Relaxed structures from a DFT study of Al on Ge's site next to N on Ge's site in Ge (Fd-3m); at the measured lattice

They can include metastable forms, forms that only their symmetry keeps from distorting, and reference structures, such as a clean host or a free molecule. Many lattices were held, and may come from another functional. Learned potentials proposed many of the starting structures, and made any amorphous part.

A supercell with the defect (1 Al, 214 Ge and 1 N atoms), relaxed in r2SCAN:
216
Lattice="-16.9712 0.0001 0 -0.0001 16.9732 0 0 0 -16.9735" pbc="T T T"
Ge -1.941 9.374 -16.464
Al -16.55 11.736 -16.549
Ge -16.268 0.693 -16.268
Ge -10.623 0.691 -16.273
Ge -4.954 0.71 -16.266
Ge -13.44 3.534 -16.267
Ge -7.766 3.549 -16.269
Ge -2.119 3.534 -16.266
Ge -16.259 6.359 -16.259
Ge -10.604 6.361 -16.266
Ge -4.903 6.411 -16.265
Ge -7.78 9.196 -16.266
Ge -10.622 12.019 -16.268
Ge -4.955 12.028 -16.259
Ge -13.501 14.786 -16.288
Ge -7.78 14.847 -16.268
Ge -13.432 9.197 -16.228
Ge -2.118 14.855 -16.228
Ge -14.954 10.616 -14.963
Ge -0.699 13.333 -14.963
Ge -12.024 2.116 -14.856
Ge -6.364 2.128 -14.855
Ge -0.704 2.117 -14.857
Ge -9.186 4.95 -14.856
Ge -3.525 4.962 -14.858
Ge -12.008 7.77 -14.851
Ge -6.353 7.79 -14.858
Ge -0.662 7.863 -14.915
Ge -9.198 10.611 -14.857
Ge -3.452 10.653 -14.915
Ge -12.044 13.43 -14.86
Ge -14.858 16.243 -14.86
Ge -9.198 16.263 -14.857
Ge -3.546 16.279 -14.851
Ge -14.842 4.948 -14.845
Ge -6.366 13.445 -14.846
Ge -2.117 6.422 -13.492
Ge -4.893 9.199 -13.492
Ge -13.502 11.998 -13.503
Ge -16.289 14.786 -13.503
Ge -13.446 0.693 -13.447
Ge -7.783 0.707 -13.44
Ge -2.12 0.703 -13.437
Ge -16.266 3.535 -13.441
Ge -10.608 3.532 -13.44
Ge -4.945 3.542 -13.44
Ge -13.431 6.365 -13.432
Ge -7.772 6.37 -13.441
Ge -16.225 9.201 -13.434
Ge -10.611 9.195 -13.437
Ge -7.78 12.02 -13.441
Ge -2.114 12.062 -13.434
Ge -10.621 14.841 -13.447
Ge -4.95 14.856 -13.432
Ge -0.703 4.985 -12.056
Ge -12.055 10.615 -12.059
Ge -6.33 10.613 -12.056
Ge -14.857 13.43 -12.051
Ge -0.7 16.232 -12.059
Ge -14.853 2.117 -12.028
Ge -9.193 2.121 -12.024
Ge -3.529 2.125 -12.026
Ge -12.019 4.948 -12.022
Ge -6.361 4.954 -12.025
Ge -14.848 7.771 -12.012
Ge -9.189 7.786 -12.026
Ge -3.525 7.791 -12.033
Ge -0.704 10.611 -12.044
Ge -9.198 13.434 -12.028
Ge -3.545 13.439 -12.013
Ge -12.025 16.263 -12.029
Ge -6.366 16.268 -12.023
Ge -16.272 0.691 -10.624
Ge -10.611 0.703 -10.611
Ge -4.948 0.708 -10.607
Ge -13.44 3.532 -10.608
Ge -7.779 3.536 -10.609
Ge -2.118 3.551 -10.622
Ge -16.264 6.363 -10.604
Ge -10.607 6.367 -10.607
Ge -4.944 6.371 -10.616
Ge -13.436 9.196 -10.612
Ge -7.764 9.198 -10.623
Ge -2.112 9.204 -10.617
Ge -16.267 12.02 -10.622
Ge -10.623 12.015 -10.624
Ge -4.952 12.023 -10.604
Ge -13.446 14.841 -10.623
Ge -7.783 14.848 -10.608
Ge -2.12 14.851 -10.612
Ge -12.021 2.122 -9.196
Ge -6.362 2.122 -9.195
Ge -0.703 2.124 -9.196
Ge -14.853 4.951 -9.19
Ge -9.192 4.953 -9.195
Ge -3.53 4.955 -9.198
Ge -12.023 7.787 -9.193
Ge -6.36 7.786 -9.198
Ge -0.705 7.786 -9.198
Ge -14.852 10.612 -9.201
Ge -9.191 10.612 -9.196
Ge -3.529 10.61 -9.198
Ge -12.024 13.436 -9.203
Ge -6.364 13.434 -9.19
Ge -0.703 13.435 -9.201
Ge -14.852 16.264 -9.203
Ge -9.193 16.266 -9.197
Ge -3.529 16.265 -9.193
Ge -13.439 0.707 -7.783
Ge -7.779 0.705 -7.778
Ge -2.117 0.693 -7.764
Ge -10.609 3.536 -7.778
Ge -4.947 3.534 -7.781
Ge -16.268 3.55 -7.765
Ge -13.441 6.371 -7.772
Ge -7.781 6.368 -7.781
Ge -2.118 6.368 -7.78
Ge -16.266 9.199 -7.78
Ge -10.622 9.198 -7.764
Ge -4.947 9.198 -7.78
Ge -13.439 12.021 -7.781
Ge -7.765 12.019 -7.765
Ge -2.117 12.021 -7.78
Ge -16.266 14.849 -7.781
Ge -10.607 14.848 -7.783
Ge -4.945 14.847 -7.772
Ge -14.852 2.128 -6.366
Ge -9.193 2.122 -6.365
Ge -3.53 2.12 -6.363
Ge -6.366 4.949 -6.368
Ge -12.022 4.955 -6.363
Ge -14.856 7.791 -6.356
Ge -9.194 7.786 -6.363
Ge -3.541 7.774 -6.374
Ge -0.703 10.612 -6.362
Ge -14.84 13.447 -6.372
Ge -9.187 13.435 -6.367
Ge -3.524 13.431 -6.356
Ge -12.019 16.269 -6.37
Ge -6.36 16.265 -6.363
Ge -0.707 4.981 -6.336
Ge -12.051 10.612 -6.335
Ge -6.334 10.609 -6.336
Ge -0.704 16.237 -6.335
Ge -16.264 0.711 -4.952
Ge -4.953 6.362 -4.954
Ge -2.129 9.187 -4.962
Ge -16.256 12.031 -4.955
Ge -10.604 12.023 -4.952
Ge -10.607 0.708 -4.947
Ge -4.944 0.699 -4.944
Ge -13.441 3.543 -4.944
Ge -7.781 3.534 -4.947
Ge -2.118 3.536 -4.946
Ge -16.264 6.414 -4.902
Ge -10.616 6.371 -4.944
Ge -13.49 9.197 -4.893
Ge -7.779 9.197 -4.946
Ge -4.901 12.023 -4.902
Ge -7.772 14.847 -4.944
Ge -2.119 14.797 -4.894
Ge -13.431 14.856 -4.95
Ge -12.023 2.125 -3.531
Ge -6.361 2.119 -3.532
Ge -0.706 2.121 -3.532
Ge -3.542 4.945 -3.543
Ge -14.855 4.963 -3.527
Ge -9.196 4.954 -3.532
Ge -12.03 7.79 -3.527
Ge -6.37 7.774 -3.543
Ge -0.736 7.843 -3.474
Ge -9.194 10.61 -3.532
Ge -3.472 10.58 -3.474
Ge -14.908 10.651 -3.459
Ge -12.009 13.439 -3.546
Ge -6.351 13.432 -3.527
Ge -0.665 13.379 -3.46
Ge -14.848 16.278 -3.546
Ge -9.189 16.264 -3.531
Ge -3.525 16.258 -3.527
Ge -13.437 0.703 -2.119
Ge -7.764 0.691 -2.116
Ge -2.112 0.699 -2.112
Ge -16.266 3.536 -2.117
Ge -4.947 3.535 -2.118
Ge -10.623 3.551 -2.116
Ge -13.492 6.424 -2.117
Ge -7.78 6.368 -2.118
Ge -2.128 6.353 -2.126
Ge -10.615 9.203 -2.112
Ge -4.962 9.188 -2.126
Ge -7.779 12.021 -2.117
Ge -13.434 12.06 -2.114
Ge -10.612 14.85 -2.119
Ge -4.891 14.795 -2.117
Ge -16.227 14.854 -2.114
Ge -16.462 9.376 -1.943
Ge -1.938 11.825 -1.943
Ge -14.854 2.117 -0.705
Ge -9.193 2.122 -0.706
Ge -3.531 2.119 -0.708
Ge -12.054 4.983 -0.706
Ge -6.335 4.98 -0.708
Ge -0.705 4.954 -0.705
Ge -9.195 7.784 -0.708
Ge -3.472 7.843 -0.736
Ge -14.913 7.861 -0.665
Ge -12.042 10.61 -0.708
Ge -6.361 10.611 -0.705
N -0.735 10.58 -0.742
Ge -14.955 13.332 -0.696
Ge -9.198 13.433 -0.705
Ge -3.454 13.374 -0.665
Ge -12.056 16.232 -0.701
Ge -6.332 16.233 -0.706
Ge -0.706 16.246 -0.708
